Relaxed point defects in MgCd3O4 (P-43m)

Each is one defect in a periodic cell, named by the atoms that it adds and removes. Nearby atoms may have rearranged, and its site needn't be the most stable one. Unless it was free, the lattice is the bulk crystal's, which may come from another functional.

One interstitial Ga atom (Cd24GaMg8O32, charge +3), loosely relaxed in r2SCAN:
65
Lattice="9.8754 0 0 0 9.8754 0 0 0 9.8754" pbc="T T T"
Ga 2.478 0.019 0.015
Mg 5.138 0.01 0.011
Mg 9.693 0.009 0.009
Cd 7.418 2.501 0.008
Cd 2.48 2.865 0.006
Mg 5.016 4.952 0.012
Mg 9.815 4.951 0.014
Cd 2.479 7.043 0.004
Cd 7.416 7.395 0.008
O 1.314 1.039 1.041
O 3.638 8.864 1.04
O 6.113 1.168 1.169
O 8.755 3.78 1.158
O 3.871 3.882 1.207
O 1.093 6.017 1.204
O 6.078 6.121 1.158
O 8.725 8.722 1.17
Cd 7.42 0.009 2.499
Cd 4.996 2.495 2.497
Cd 9.866 2.492 2.488
Cd 7.413 4.944 2.483
Cd 4.975 7.405 2.496
Cd 9.842 7.393 2.499
Cd 2.48 4.946 2.559
Cd 2.475 0.002 2.865
O 8.757 1.16 3.777
O 1.117 3.805 3.801
O 6.103 3.813 3.814
O 3.839 6.094 3.801
O 8.723 6.081 3.813
O 6.076 8.745 3.778
O 3.867 1.204 3.881
O 1.082 8.689 3.889
Mg 5.016 0.013 4.95
Cd 7.415 2.483 4.944
Cd 2.478 2.559 4.944
Mg 4.981 4.948 4.948
Mg 9.847 4.945 4.946
Cd 2.479 7.335 4.944
Cd 7.415 7.414 4.943
Mg 9.813 0.015 4.951
O 1.092 1.206 6.014
O 3.871 8.687 6.011
O 6.078 1.16 6.119
O 3.837 3.802 6.091
O 8.725 3.811 6.082
O 1.122 6.088 6.089
O 6.111 6.079 6.08
O 8.753 8.74 6.118
Cd 2.475 9.874 7.037
Cd 2.479 4.944 7.338
Cd 7.414 0.01 7.396
Cd 4.972 2.496 7.403
Cd 9.844 2.498 7.395
Cd 7.415 4.941 7.413
Cd 4.998 7.393 7.392
Cd 9.853 7.391 7.39
O 8.725 1.17 8.724
O 6.074 3.779 8.743
O 1.084 3.886 8.692
O 3.87 6.014 8.687
O 8.755 6.117 8.738
O 6.105 8.725 8.725
O 3.639 1.039 8.861
O 1.319 8.867 8.863
